Relaxed point defects in La2InCuS5 (Cmc21)

Each is one defect in a periodic cell, named by the atoms that it adds and removes. Nearby atoms may have rearranged, and its site needn't be the most stable one. Unless it was free, the lattice is the bulk crystal's, which may come from another functional.

One S vacancy (Cu6In6La12S29, charge +2), loosely relaxed in r2SCAN+rVV10:
53
Lattice="-5.9188 -8.2967 0 5.9188 -8.2967 0 0 0 11.6734" pbc="T T T"
S -1.988 -3.484 0.322
S 1.982 -3.486 0.322
S -0.006 -11.774 0.354
S -2.011 -8.985 1.592
S 2.007 -8.986 1.589
S -0.001 -0.72 1.612
S 3.94 -5.883 2.148
In -0.003 -3.226 2.108
In -1.971 -11.481 2.157
In 1.963 -11.481 2.154
S -3.948 -5.882 2.151
S -0.005 -5.864 2.163
Cu -0.001 -8.29 2.404
Cu -3.963 -8.316 2.548
Cu 3.961 -8.313 2.544
S 0 -11.561 3.916
S -2.02 -3.324 3.922
S 2.016 -3.326 3.923
La -0.003 -14.489 4.326
La 1.975 -6.286 4.45
La -1.98 -6.286 4.454
S 0 -8.331 4.668
S 4.049 -8.285 4.849
S -4.053 -8.283 4.853
La 0.001 -2.01 5.642
La -1.974 -10.141 5.794
La 1.973 -10.145 5.794
S -0.001 -4.859 6.13
S -1.897 -13.17 6.19
S 1.895 -13.173 6.197
S -1.899 -7.51 7.3
S 1.9 -7.51 7.298
S -3.994 -10.672 7.939
S 3.994 -10.673 7.938
In -0.002 -13.102 7.977
S -0.001 -10.59 8.019
In -1.978 -5.062 7.97
In 1.974 -5.061 7.967
Cu 0 -8.196 8.308
Cu -3.512 -8.454 8.371
Cu 3.509 -8.456 8.371
S -1.945 -13.321 9.722
S 1.939 -13.316 9.724
S -0.003 -5.006 9.737
La 0 -2.094 10.309
La -1.97 -10.371 10.384
La 1.961 -10.373 10.384
S -4.004 -8.287 10.503
S 3.992 -8.289 10.505
S -0.003 -8.291 10.562
La -1.974 -6.453 11.647
La 1.969 -6.451 11.644
La -0.002 -14.735 11.652

One S vacancy (Cu6In6La12S29, charge -2), loosely relaxed in r2SCAN+rVV10:
53
Lattice="-5.9188 -8.2967 0 5.9188 -8.2967 0 0 0 11.6734" pbc="T T T"
La 0.001 -14.709 0.009
S -0.002 -11.75 0.292
S -2.006 -3.415 0.449
S 1.998 -3.415 0.442
S -1.967 -8.841 1.381
S 1.974 -8.839 1.38
S 0.002 -0.701 1.542
S -3.968 -5.875 2.181
S 3.968 -5.871 2.181
S -0.001 -5.825 2.205
In 0.001 -3.16 2.245
Cu 0.005 -8.262 2.333
Cu -3.926 -8.216 2.343
Cu 3.933 -8.211 2.344
In -1.644 -11.286 2.543
In 1.659 -11.291 2.537
S -1.813 -3.346 4.131
S 1.816 -3.343 4.128
La 0.004 -14.673 4.386
La -1.966 -6.309 4.441
La 1.972 -6.307 4.443
S 0.004 -8.527 4.593
S -3.941 -8.386 4.624
S 3.95 -8.385 4.625
La -2.062 -10.198 5.813
La 2.073 -10.196 5.812
La 0.003 -1.945 5.865
S -1.882 -13.128 6.038
S 1.891 -13.129 6.041
S 0.006 -4.938 6.265
S 0.004 -15.895 7.298
S -1.997 -7.609 7.318
S 2.007 -7.608 7.312
In 0.002 -13.411 7.921
S 0.003 -10.734 7.961
In -1.971 -5.142 7.986
In 1.973 -5.143 7.991
S -3.943 -10.782 8.056
S 3.948 -10.782 8.054
Cu -3.967 -8.354 8.198
Cu 3.973 -8.354 8.195
Cu 0.007 -8.336 8.171
S -1.977 -13.292 9.709
S 1.977 -13.293 9.708
S -0.003 -5.005 9.804
La -1.976 -10.332 10.412
La 1.977 -10.332 10.41
S -0.001 -8.233 10.441
La -0.002 -2.087 10.444
S -3.984 -8.244 10.464
S 3.978 -8.243 10.462
La -1.99 -6.377 11.647
La 1.991 -6.378 11.646

One S vacancy (Cu6In6La12S29, charge +1, atomic moments summing to 0.6 μB), relaxed in r2SCAN+rVV10:
53
Lattice="-5.9188 -8.2967 0 5.9188 -8.2967 0 0 0 11.6734" pbc="T T T"
S -0.004 -11.765 0.347
S -1.963 -3.47 0.343
S 1.954 -3.467 0.342
S -2.015 -8.97 1.594
S 2.007 -8.971 1.59
S -0.003 -0.657 1.593
S -3.955 -5.845 2.148
S 3.945 -5.848 2.146
In -0.005 -3.164 2.111
In -1.978 -11.467 2.152
In 1.972 -11.464 2.154
S -0.004 -5.842 2.153
Cu -0.003 -8.258 2.392
Cu -3.966 -8.276 2.539
Cu 3.96 -8.279 2.537
S -0.001 -11.545 3.92
S -1.993 -3.295 3.908
S 1.987 -3.295 3.904
La -0.003 -14.453 4.377
La -1.977 -6.272 4.441
La 1.973 -6.275 4.438
S -0.001 -8.336 4.66
S -4.049 -8.278 4.844
S 4.047 -8.276 4.84
La -0.003 -1.994 5.653
La -1.969 -10.155 5.824
La 1.972 -10.15 5.828
S -2.004 -13.128 6.14
S 2.003 -13.129 6.147
S 0.001 -4.851 6.139
S -1.884 -7.544 7.314
S 1.884 -7.545 7.314
In -0.001 -13.513 7.965
S 0 -10.779 8.02
S -4.011 -10.661 7.955
S 4.012 -10.659 7.954
In -1.971 -5.08 7.971
In 1.972 -5.081 7.969
Cu -0.001 -8.366 8.277
Cu -3.555 -8.433 8.361
Cu 3.554 -8.433 8.361
S -0.002 -5.007 9.737
S -2.053 -13.296 9.794
S 2.05 -13.295 9.792
La -0.004 -2.066 10.329
La -1.964 -10.378 10.36
La 1.961 -10.377 10.361
S -3.991 -8.272 10.51
S -0.004 -8.292 10.542
S 3.981 -8.272 10.513
La -0.003 -14.709 11.61
La -1.971 -6.438 11.647
La 1.967 -6.435 11.641

One S vacancy (Cu6In6La12S29, charge -1, atomic moments summing to 0.7 μB), relaxed in r2SCAN+rVV10:
53
Lattice="-5.9188 -8.2967 0 5.9188 -8.2967 0 0 0 11.6734" pbc="T T T"
S -0.004 -11.773 0.264
S -2.016 -3.441 0.435
S 2.013 -3.443 0.432
S -1.962 -8.914 1.439
S 1.976 -8.913 1.443
S 0.005 -0.7 1.541
S -3.968 -5.875 2.181
S 3.967 -5.875 2.183
S -0.001 -5.841 2.201
In 0.002 -3.167 2.208
Cu 0.007 -8.255 2.338
In -1.677 -11.37 2.439
In 1.679 -11.372 2.441
Cu -3.92 -8.236 2.361
Cu 3.934 -8.235 2.362
S -1.873 -3.319 4.044
S 1.875 -3.318 4.044
La 0.003 -14.641 4.411
La -1.972 -6.296 4.451
La 1.977 -6.294 4.453
S 0.001 -8.514 4.607
S -3.946 -8.367 4.643
S 3.953 -8.366 4.645
La 0.003 -1.913 5.842
La -2.053 -10.157 5.854
La 2.054 -10.155 5.851
S -1.885 -13.094 6.043
S 1.895 -13.096 6.046
S 0.004 -4.896 6.225
S 0.005 -15.896 7.326
S -1.994 -7.587 7.335
S 2.005 -7.586 7.329
In 0.002 -13.409 7.924
S -3.957 -10.761 8.048
S 3.959 -10.762 8.045
S 0.002 -10.723 7.979
In -1.969 -5.119 7.986
In 1.971 -5.118 7.988
Cu -3.956 -8.328 8.238
Cu 0.008 -8.324 8.181
Cu 3.964 -8.331 8.234
S -1.981 -13.301 9.707
S 1.98 -13.301 9.707
S -0.001 -5.006 9.799
La -1.976 -10.344 10.389
La 1.979 -10.346 10.393
La 0.001 -2.084 10.441
S -3.968 -8.258 10.5
S 3.965 -8.257 10.497
S 0.001 -8.244 10.459
La 0.002 -14.725 11.659
La -1.984 -6.398 11.653
La 1.985 -6.399 11.651

One La vacancy (Cu6In6La11S30, charge -3), loosely relaxed in r2SCAN+rVV10:
53
Lattice="-5.9188 -8.2967 0 5.9188 -8.2967 0 0 0 11.6734" pbc="T T T"
La -2.106 -6.454 0.003
La 2.114 -6.45 0.005
S 0.001 -11.765 0.284
S -1.993 -3.479 0.316
S 1.999 -3.482 0.308
S 0.002 -0.769 1.543
S -1.975 -9.004 1.569
S 1.98 -9.005 1.567
In -1.933 -11.543 2.07
In 1.933 -11.544 2.072
In 0.005 -3.174 2.147
S -0.003 -5.84 2.175
S -3.878 -5.859 2.297
S 3.888 -5.857 2.303
Cu -3.964 -8.287 2.414
Cu 0.002 -8.267 2.422
Cu 3.968 -8.294 2.418
S 0.002 -11.564 3.919
S -1.983 -3.279 3.943
S 1.993 -3.283 3.943
La 0.012 -14.542 4.438
La -1.975 -6.241 4.498
La 1.973 -6.242 4.496
S -3.939 -8.332 4.692
S 0.003 -8.33 4.692
S 3.948 -8.332 4.694
La -1.978 -10.168 5.792
La 1.977 -10.171 5.797
La 0.011 -1.854 5.791
S -1.942 -13.137 6.162
S 1.952 -13.132 6.166
S 0.002 -4.814 6.179
S 1.965 -7.59 7.35
S 0.003 -15.923 7.373
S -1.959 -7.59 7.351
S -3.948 -10.724 7.948
S 3.963 -10.724 7.946
S -0.001 -10.742 7.978
In -1.968 -5.098 8.009
In 1.977 -5.096 8.007
In 0.01 -13.496 8.108
Cu -3.924 -8.329 8.251
Cu 0.002 -8.327 8.263
Cu 3.924 -8.333 8.251
S -2.03 -13.281 9.695
S 2.04 -13.282 9.703
S 0.002 -4.959 9.783
La -1.951 -10.328 10.311
La 1.954 -10.332 10.305
La 0.009 -1.911 10.346
S -3.88 -8.31 10.503
S 3.886 -8.313 10.503
S 0.003 -8.224 10.534

One Cu vacancy (Cu5In6La12S30, charge -1), relaxed in r2SCAN+rVV10:
53
Lattice="-5.9188 -8.2967 0 5.9188 -8.2967 0 0 0 11.6734" pbc="T T T"
La -1.982 -6.473 0.022
La 1.977 -6.474 0.022
S -1.98 -3.482 0.33
S 1.974 -3.482 0.334
S -0.002 -11.76 0.353
S -0.002 -0.719 1.536
S -1.969 -8.955 1.556
S 1.969 -8.95 1.556
In -1.971 -11.394 2.165
In 1.966 -11.39 2.164
S -3.961 -5.826 2.181
S -0.003 -5.81 2.183
S 3.953 -5.827 2.183
In -0.005 -3.223 2.151
Cu -3.952 -8.272 2.377
Cu 3.953 -8.276 2.383
S 0.002 -11.601 3.942
S -1.986 -3.295 3.946
S 1.984 -3.298 3.944
La -1.95 -6.306 4.447
La 1.946 -6.311 4.447
La 0.004 -14.554 4.478
S 0.001 -8.368 4.652
S -3.955 -8.341 4.665
S 3.959 -8.337 4.669
La -1.948 -10.137 5.81
La 1.951 -10.135 5.812
La 0 -1.868 5.811
S -1.978 -13.126 6.169
S 1.98 -13.125 6.17
S 0.002 -4.84 6.161
S 0.002 -15.892 7.359
S -1.979 -7.603 7.381
S 1.983 -7.603 7.383
In 0.001 -13.406 7.981
S -3.946 -10.745 8.016
S 0.002 -10.737 8.027
S 3.946 -10.744 8.016
In -1.974 -5.12 7.981
In 1.975 -5.12 7.981
Cu -3.955 -8.326 8.253
Cu 0.001 -8.315 8.267
Cu 3.959 -8.325 8.253
S -1.971 -13.304 9.778
S 1.967 -13.304 9.776
S -0.002 -5.023 9.77
La -0.002 -2.058 10.334
La -1.976 -10.329 10.36
La 1.974 -10.329 10.36
S -3.964 -8.273 10.515
S -0.002 -8.272 10.535
S 3.958 -8.272 10.515
La 0 -14.738 11.662

One In vacancy (Cu6In5La12S30, charge -3), loosely relaxed in r2SCAN+rVV10:
53
Lattice="-5.9188 -8.2967 0 5.9188 -8.2967 0 0 0 11.6734" pbc="T T T"
S 0.002 -11.744 0.336
S -1.919 -3.414 0.357
S 1.923 -3.413 0.361
S -1.96 -9.004 1.536
S 1.973 -9.004 1.533
S 0.008 -0.59 1.487
In -0.001 -3.071 2.136
In -1.987 -11.49 2.158
In 1.995 -11.489 2.156
S 0.003 -5.851 2.168
S -3.966 -5.827 2.169
S 3.965 -5.829 2.166
Cu 0.008 -8.252 2.418
Cu -3.924 -8.244 2.408
Cu 3.94 -8.247 2.405
S 0.007 -11.595 3.948
S -1.93 -3.257 3.917
S 1.936 -3.256 3.915
La -1.961 -6.234 4.488
La 1.973 -6.233 4.488
S -3.905 -8.331 4.675
S 0.006 -8.349 4.692
S 3.913 -8.335 4.671
La -0.001 -14.519 4.752
La -1.945 -10.196 5.881
La 1.952 -10.192 5.882
La 0.003 -1.821 5.851
S -2.069 -13.131 6.136
S 2.08 -13.13 6.135
S 0.005 -4.841 6.193
S 0.004 -16.031 7.305
S -1.954 -7.619 7.38
S 1.962 -7.617 7.38
S -3.934 -10.779 8.034
S 0.005 -10.75 8
S 3.943 -10.777 8.029
In -2.056 -5.149 8
In 2.065 -5.149 7.997
Cu 0.003 -8.457 8.244
Cu -3.952 -8.313 8.232
Cu 3.957 -8.32 8.226
S 0.006 -5.015 9.763
S -2.086 -13.327 9.869
S 2.091 -13.328 9.869
La -1.949 -10.384 10.267
La 1.958 -10.387 10.266
La -0.001 -2.02 10.272
S -3.914 -8.304 10.5
S 0.003 -8.275 10.526
S 3.916 -8.301 10.496
La 0.001 -14.659 11.426
La -1.977 -6.399 11.643
La 1.982 -6.402 11.644

One interstitial S atom (Cu6In6La12S31, charge -2), loosely relaxed in r2SCAN+rVV10:
55
Lattice="-5.9188 -8.2967 0 5.9188 -8.2967 0 0 0 11.6734" pbc="T T T"
La 1.967 -6.375 0.002
S -2.105 -3.474 0.175
S 0.024 -11.735 0.299
S 1.887 -3.45 0.277
S -0.137 -0.566 1.352
S 1.928 -9.017 1.513
S -2.029 -8.808 1.482
In -0.405 -3.371 1.89
In -1.937 -11.404 2.118
In 1.799 -11.464 2.213
S 0.016 -5.862 2.195
S 3.909 -5.854 2.201
S -3.969 -5.783 2.174
Cu -4.053 -8.325 2.429
Cu -0.034 -8.292 2.404
Cu 3.865 -8.208 2.366
S 1.114 -2.184 3.297
S -2.13 -3.3 3.904
S 0.001 -11.556 4.069
S 2.367 -3.418 4.384
La 0.019 -14.53 4.481
La 2.007 -6.352 4.514
La -1.935 -6.213 4.492
S 4.007 -8.369 4.637
S 0.029 -8.332 4.669
S -3.862 -8.19 4.78
La 2.019 -10.2 5.841
La 0.04 -1.848 5.917
La -1.861 -10.093 5.963
S 1.974 -13.138 6.236
S 0.014 -4.817 6.169
S -1.932 -13.166 6.256
S 1.975 -7.596 7.345
S 0.012 -15.908 7.389
S -1.931 -7.631 7.383
In 0.014 -13.435 8.031
S 3.94 -10.742 8.032
In -1.969 -5.151 8.049
In 1.979 -5.116 8.008
S -3.907 -10.736 8.078
S 0.019 -10.733 8.071
Cu 3.939 -8.359 8.197
Cu -3.919 -8.328 8.234
Cu 0.032 -8.317 8.27
S -1.969 -13.267 9.767
S 1.875 -13.273 9.809
S 0.072 -4.956 9.789
La 1.918 -10.266 10.282
La -0.01 -1.973 10.278
La -2.001 -10.316 10.384
S -3.963 -8.225 10.494
S -0.022 -8.217 10.526
S 3.877 -8.207 10.464
La -2.008 -6.421 11.577
La -0.051 -14.683 11.672

One interstitial La atom (Cu6In6La13S30, charge +3), loosely relaxed in r2SCAN+rVV10:
55
Lattice="-5.9188 -8.2967 0 5.9188 -8.2967 0 0 0 11.6734" pbc="T T T"
S -2.189 -3.506 0.094
S -0.042 -11.661 0.383
S 1.627 -3.322 0.721
S -0.066 -0.198 1.193
S -2.058 -9.131 1.55
S 1.972 -8.992 1.531
In -0.548 -4.132 1.681
In 1.905 -11.413 2.134
S -3.865 -5.713 2.134
Cu -3.793 -7.924 2.238
S 0.002 -6.362 2.192
S 3.923 -5.796 2.177
In -1.936 -11.542 2.317
Cu 3.904 -8.181 2.348
Cu -0.063 -8.677 2.542
La 0.49 -1.72 3.177
S -1.838 -3.353 3.75
S 0.088 -11.557 3.985
S 2.264 -3.452 4.261
La 0.064 -14.451 4.465
S 4.176 -8.445 4.607
La 2.087 -6.356 4.565
La -1.883 -6.272 4.555
S -3.913 -8.287 4.663
S 0.063 -8.371 4.771
La -1.897 -10.173 5.931
La 2.007 -10.165 5.852
S 2.072 -13.096 6.146
S 0.061 -4.802 6.211
S -1.859 -13.171 6.286
La 0.035 -1.812 6.374
S 2.037 -7.602 7.342
S -1.939 -7.569 7.359
S 0.072 -15.855 7.466
In 0.06 -13.339 7.945
S 0.017 -10.704 8.035
In -1.923 -5.109 7.986
In 1.962 -5.146 8.026
S 3.883 -10.715 8.108
S -3.861 -10.743 8.175
Cu 0.043 -8.297 8.205
Cu -3.863 -8.333 8.267
Cu 3.993 -8.276 8.264
S 1.943 -13.246 9.69
S -2.099 -13.223 9.835
S -0.012 -4.953 9.8
La 1.878 -10.232 10.281
La -2 -10.334 10.414
La -0.064 -1.943 10.385
S -3.969 -8.245 10.507
S -0.058 -8.217 10.481
S 3.855 -8.189 10.503
La -0.051 -14.47 11.43
La -2.057 -6.525 11.489
La 1.947 -6.396 11.635

One interstitial La atom (Cu6In6La13S30, charge +2, atomic moments summing to 0.7 μB), loosely relaxed in r2SCAN+rVV10:
55
Lattice="-5.9188 -8.2967 0 5.9188 -8.2967 0 0 0 11.6734" pbc="T T T"
S -2.028 -3.51 0.226
S 2.037 -3.507 0.233
S 0.007 -11.702 0.373
S 0.005 -0.394 1.263
S -1.991 -9.035 1.523
S 2.005 -9.031 1.521
In -0.002 -3.935 1.575
In -1.961 -11.479 2.17
In 1.969 -11.477 2.165
S 0.008 -6.245 2.168
S -3.92 -5.805 2.159
S 3.942 -5.803 2.156
Cu -3.871 -8.094 2.332
Cu 3.885 -8.095 2.335
Cu 0.007 -8.587 2.513
La 0.018 -1.724 3.458
S 0.009 -11.541 3.94
S -2.165 -3.365 3.998
S 2.191 -3.367 4.012
La 0.011 -14.414 4.483
La -1.972 -6.26 4.536
La 1.999 -6.26 4.536
S -4 -8.317 4.661
S 0.013 -8.329 4.747
S 4.024 -8.322 4.662
La -1.946 -10.18 5.823
La 1.965 -10.184 5.821
S -1.931 -13.14 6.244
S 1.96 -13.137 6.24
S 0.012 -4.735 6.18
La 0.014 -1.75 6.54
S -1.962 -7.578 7.337
S 1.994 -7.578 7.338
S 0.021 -15.828 7.509
In 0.014 -13.317 8.015
S 0.01 -10.693 8.017
In -1.952 -5.138 8.007
In 1.977 -5.139 8.009
S -3.81 -10.732 8.144
S 3.837 -10.727 8.145
Cu 0.014 -8.299 8.207
Cu -3.89 -8.297 8.277
Cu 3.929 -8.282 8.277
S -1.968 -13.274 9.766
S 1.988 -13.274 9.761
S 0.009 -4.97 9.759
La -1.933 -10.304 10.349
La 1.945 -10.306 10.345
La 0.017 -1.969 10.38
S -3.919 -8.248 10.519
S 0.007 -8.22 10.476
S 3.935 -8.249 10.521
La 0.015 -14.564 11.517
La -2.008 -6.497 11.594
La 2.024 -6.488 11.599

One interstitial Cu atom (Cu7In6La12S30, charge +1), loosely relaxed in r2SCAN+rVV10:
55
Lattice="-5.9188 -8.2967 0 5.9188 -8.2967 0 0 0 11.6734" pbc="T T T"
S -0.014 -11.752 0.328
S -1.957 -3.454 0.33
S 1.971 -3.379 0.32
Cu -3.959 -9.369 0.577
S 1.971 -9.006 1.506
S -1.954 -8.989 1.669
S -0.021 -0.686 1.687
In 1.973 -11.479 2.135
In -1.912 -11.517 2.176
S -3.945 -5.85 2.169
S 0.009 -5.852 2.158
S 3.93 -5.849 2.159
In -0.062 -3.218 2.176
Cu 0.08 -8.224 2.439
Cu 3.857 -8.221 2.44
Cu -3.937 -8.165 2.632
S 0.029 -11.599 3.938
S -2 -3.3 3.939
S 1.975 -3.28 3.9
La -0.002 -14.554 4.495
La -1.967 -6.249 4.499
La 1.97 -6.236 4.48
S 0.006 -8.32 4.688
S 3.939 -8.319 4.69
S -3.942 -8.293 4.828
La -1.965 -10.175 5.784
La 1.974 -10.153 5.801
La -0.006 -1.881 5.783
S -1.967 -13.142 6.179
S 1.974 -13.133 6.183
S 0 -4.842 6.179
S -0.029 -15.914 7.385
S -1.937 -7.615 7.387
S 1.977 -7.623 7.393
In 0.021 -13.438 7.99
S -3.941 -10.773 7.97
S 0.017 -10.756 7.986
S 3.93 -10.756 7.982
In 1.975 -5.154 7.981
In -1.99 -5.14 7.99
Cu -3.943 -8.391 8.099
Cu 0.017 -8.339 8.28
Cu 3.936 -8.339 8.281
S -1.974 -13.334 9.766
S 1.975 -13.283 9.788
S 0 -5.04 9.767
La -1.932 -10.387 10.189
La -0.042 -2.099 10.174
La 1.977 -10.329 10.312
S -3.949 -8.197 10.385
S -0.023 -8.299 10.549
S 3.972 -8.298 10.551
La 1.972 -6.451 11.644
La -0.005 -14.718 11.659
La -1.966 -6.422 11.657

One interstitial In atom (Cu6In7La12S30, charge +3), relaxed in r2SCAN+rVV10:
55
Lattice="-5.9188 -8.2967 0 5.9188 -8.2967 0 0 0 11.6734" pbc="T T T"
S 1.972 -3.425 0.142
S -0.04 -11.731 0.298
S -1.935 -3.435 0.3
In -3.947 -9.385 0.761
S 1.973 -9.046 1.493
S -1.886 -8.953 1.986
S -0.082 -0.655 1.997
In 1.973 -11.51 2.116
S -3.948 -5.88 2.091
S 0.022 -5.867 2.098
S 3.92 -5.868 2.099
In -1.817 -11.585 2.177
In -0.157 -3.286 2.178
Cu 0.222 -8.173 2.528
Cu 3.727 -8.175 2.526
Cu -3.936 -8.08 2.864
S 1.975 -3.247 3.78
S 0.061 -11.607 3.926
S -2.032 -3.312 3.928
La -0.019 -14.534 4.515
La -1.954 -6.234 4.517
La 1.975 -6.174 4.489
S 0.032 -8.267 4.755
S 3.915 -8.268 4.754
S -3.944 -8.228 5.032
La -1.95 -10.172 5.694
La -0.023 -1.875 5.694
La 1.975 -10.122 5.777
S -1.97 -13.113 6.152
S 1.973 -13.119 6.176
S 0.001 -4.817 6.153
S -0.071 -15.937 7.459
S 1.975 -7.657 7.471
S -1.897 -7.639 7.46
S -3.945 -10.78 7.858
S 0.034 -10.769 7.925
S 3.915 -10.769 7.925
In 1.975 -5.18 7.931
In 0.029 -13.45 7.95
Cu -3.943 -8.385 7.993
In -2 -5.152 7.952
Cu 0.041 -8.338 8.373
Cu 3.907 -8.337 8.373
S -1.983 -13.365 9.713
S 0.01 -5.069 9.715
S 1.971 -13.28 9.774
La -1.9 -10.443 9.961
La -0.075 -2.145 9.961
La 1.974 -10.32 10.287
S -3.947 -8.204 10.336
S -0.085 -8.354 10.634
S 4.03 -8.352 10.635
La -0.035 -14.637 11.575
La 1.973 -6.535 11.595
La -1.941 -6.339 11.576

One interstitial In atom (Cu6In7La12S30, charge +1), loosely relaxed in r2SCAN+rVV10:
55
Lattice="-5.9188 -8.2967 0 5.9188 -8.2967 0 0 0 11.6734" pbc="T T T"
S 0.139 -11.762 0.127
S 1.82 -3.43 0.094
S -2.015 -3.405 0.271
S 2.018 -8.978 1.485
S -0.015 -0.783 1.489
S -1.964 -8.206 1.793
In -3.346 -10.296 2.023
S 1.812 -13.994 2.097
In 2.08 -11.391 2.144
S 3.956 -5.952 2.116
S 0.075 -5.788 2.104
In -1.243 -11.824 2.155
In -0.293 -3.279 2.172
Cu 3.982 -8.3 2.442
Cu -4.237 -7.955 2.439
Cu 0.18 -8.328 2.506
S -2.055 -3.318 3.976
S 1.645 -3.266 4.049
S 0.239 -11.619 4.098
La -1.997 -6.32 4.305
La 1.94 -6.245 4.467
La -0.024 -14.552 4.562
S -4.017 -8.317 4.689
S 0.018 -8.33 4.739
S 3.912 -8.321 4.694
La -1.997 -10.19 5.732
La 1.981 -10.115 5.889
La -0.072 -1.846 5.862
S -2.015 -13.117 6.116
S -0.081 -4.868 6.147
S 2.018 -13.161 6.179
S -2.001 -7.736 7.345
S -0.023 -15.885 7.418
S 1.95 -7.591 7.42
In 0.011 -13.396 7.946
S -3.962 -10.762 7.946
In -1.987 -5.24 7.884
In 1.93 -5.108 7.926
S -0.029 -10.76 7.951
S 3.923 -10.739 7.998
Cu -3.979 -8.329 8.276
Cu -0.018 -8.32 8.278
Cu 3.92 -8.334 8.259
S -1.987 -13.305 9.707
S 1.982 -13.282 9.679
S -0.033 -4.996 9.682
La -1.974 -10.365 10.16
La 1.974 -10.261 10.21
La -0.045 -2.002 10.193
S 3.934 -8.236 10.528
S -3.919 -8.296 10.553
S -0.058 -8.28 10.553
La 0.005 -14.716 11.519
La -2.004 -6.286 11.466
La 1.955 -6.398 11.567

S in place of one La atom (Cu6In6La11S31, charge +1), loosely relaxed in r2SCAN+rVV10:
54
Lattice="-5.9188 -8.2967 0 5.9188 -8.2967 0 0 0 11.6734" pbc="T T T"
La 0.003 -14.675 0.021
S -0.004 -11.712 0.341
S -1.973 -3.415 0.328
S 1.972 -3.416 0.33
S -0.006 -0.682 1.466
S -2.013 -8.942 1.643
S 2.005 -8.95 1.633
S -3.856 -5.815 2.048
S 3.855 -5.814 2.047
In -0.001 -3.152 2.105
In -1.898 -11.476 2.188
In 1.895 -11.479 2.19
S -0.001 -5.799 2.173
Cu -4.008 -8.169 2.363
Cu -0.002 -8.227 2.435
Cu 3.993 -8.17 2.363
S -1.991 -3.212 3.942
S 1.994 -3.209 3.942
S -0.001 -11.611 3.992
La -2.037 -6.199 4.401
La 2.045 -6.195 4.406
S -4.289 -8.245 4.596
S 4.293 -8.242 4.597
S 0.007 -8.272 4.702
S 0.002 -15.347 5.095
La -1.921 -10.199 5.811
La 1.924 -10.204 5.817
La -0.004 -2.106 5.859
S 0.004 -4.934 6.135
S -1.985 -13.158 6.205
S 1.984 -13.162 6.201
S -1.969 -7.646 7.336
S 1.98 -7.647 7.339
S 0.003 -15.968 7.571
In 0.001 -13.347 7.92
In -2.031 -5.133 7.948
S -3.933 -10.742 7.986
S 0 -10.717 7.978
S 3.932 -10.746 7.994
In 2.031 -5.132 7.951
Cu -3.927 -8.299 8.221
Cu 3.937 -8.29 8.229
Cu 0.007 -8.331 8.272
S -0.001 -5.001 9.686
S -1.953 -13.294 9.765
S 1.952 -13.29 9.764
La -1.973 -10.338 10.334
La 1.969 -10.339 10.337
La 0.004 -2.044 10.304
S -3.936 -8.262 10.479
S -0.004 -8.283 10.544
S 3.933 -8.263 10.484
La -1.961 -6.377 11.606
La 1.955 -6.378 11.606

S in place of one La atom (Cu6In6La11S31, charge -1), loosely relaxed in r2SCAN+rVV10:
54
Lattice="-5.9188 -8.2967 0 5.9188 -8.2967 0 0 0 11.6734" pbc="T T T"
La -2.078 -6.444 0.001
La 2.135 -6.461 0.096
S -0.156 -11.869 0.291
S -1.975 -3.497 0.327
S 2.087 -3.511 0.274
S 1.934 -9.155 1.54
S -1.962 -9.019 1.542
S -0.002 -0.803 1.554
In 2.113 -11.605 2.23
In -2.073 -11.514 2.201
S -3.932 -5.876 2.239
S 0.02 -5.876 2.179
In 0.019 -3.217 2.151
Cu -3.961 -8.325 2.408
Cu 0.012 -8.323 2.435
Cu 3.926 -8.326 2.408
S 3.813 -5.896 2.439
S -0.012 -11.604 3.897
S -1.924 -3.339 3.987
S 1.96 -3.314 3.993
La -0.012 -14.579 4.432
La -1.962 -6.329 4.448
La 1.97 -6.279 4.566
S -3.921 -8.36 4.684
S 0.021 -8.364 4.7
S 3.941 -8.378 4.694
La -1.937 -10.194 5.823
La 1.986 -10.165 5.81
La 0.014 -1.836 5.82
S 2.025 -13.129 6.094
S -0.051 -4.813 6.153
S -1.96 -13.143 6.255
S 0.03 -15.947 7.358
S -1.946 -7.606 7.371
S 1.986 -7.567 7.394
In 0.262 -13.488 7.906
In 1.801 -5.105 7.927
S -3.91 -10.767 8.012
S 0.062 -10.71 7.974
S 3.98 -10.694 7.974
In -1.914 -5.098 8.012
Cu -3.913 -8.333 8.266
Cu 0.024 -8.324 8.274
Cu 3.955 -8.306 8.267
S -1.717 -13.25 9.54
S 2.102 -13.26 9.686
S 0.05 -4.974 9.814
La -1.969 -10.208 10.233
La 2.021 -10.312 10.262
La 0.016 -1.914 10.379
S -3.917 -8.26 10.518
S 3.913 -8.244 10.515
S 0.044 -8.244 10.557
S -0.761 -13.757 11.279

S in place of one La atom (Cu6In6La11S31, charge -3), loosely relaxed in r2SCAN+rVV10:
54
Lattice="-5.9188 -8.2967 0 5.9188 -8.2967 0 0 0 11.6734" pbc="T T T"
La 2.225 -6.391 0.058
S -0.015 -11.788 0.295
S -2.014 -3.482 0.323
S 2.042 -3.482 0.337
S 2.041 -9.016 1.512
S -1.939 -8.99 1.572
S 0.056 -0.942 1.623
In 1.943 -11.562 2.093
In -1.923 -11.496 2.122
S 0.009 -5.862 2.191
In 0.032 -3.296 2.235
Cu 4.029 -8.257 2.342
S -3.895 -5.885 2.28
Cu -3.943 -8.319 2.428
Cu 0.07 -8.308 2.403
S 3.863 -5.748 2.475
S 0.04 -11.536 3.939
S -2.004 -3.3 3.961
S 2.004 -3.267 4.023
La 0.016 -14.511 4.47
La -1.985 -6.252 4.505
La 1.964 -6.229 4.546
S 3.952 -8.326 4.641
S -3.928 -8.325 4.703
S -0.005 -8.327 4.676
La -1.971 -10.157 5.83
La 1.978 -10.154 5.794
La 0.003 -1.829 5.779
S -1.929 -13.113 6.158
S 1.968 -13.111 6.189
S -0.037 -4.784 6.179
S 0.065 -15.871 7.328
S 1.953 -7.566 7.31
S -1.937 -7.573 7.366
S -3.998 -10.664 7.945
S 0.013 -10.728 8.003
S 3.936 -10.686 7.981
Cu 3.973 -8.317 8.004
In -2.019 -5.08 8.026
In 1.87 -5.051 7.958
In -0.056 -13.475 8.126
Cu -3.902 -8.323 8.269
Cu 0.025 -8.33 8.277
S -2.166 -13.191 9.577
S 1.988 -13.292 9.722
S -0.041 -4.935 9.778
S 3.877 -8.273 10.241
La -1.94 -10.325 10.314
La 1.922 -10.38 10.366
La 0.051 -1.952 10.42
S -3.836 -8.324 10.516
S 0.046 -8.215 10.544
S 4.946 -7.057 11.474
La -2.087 -6.448 11.667
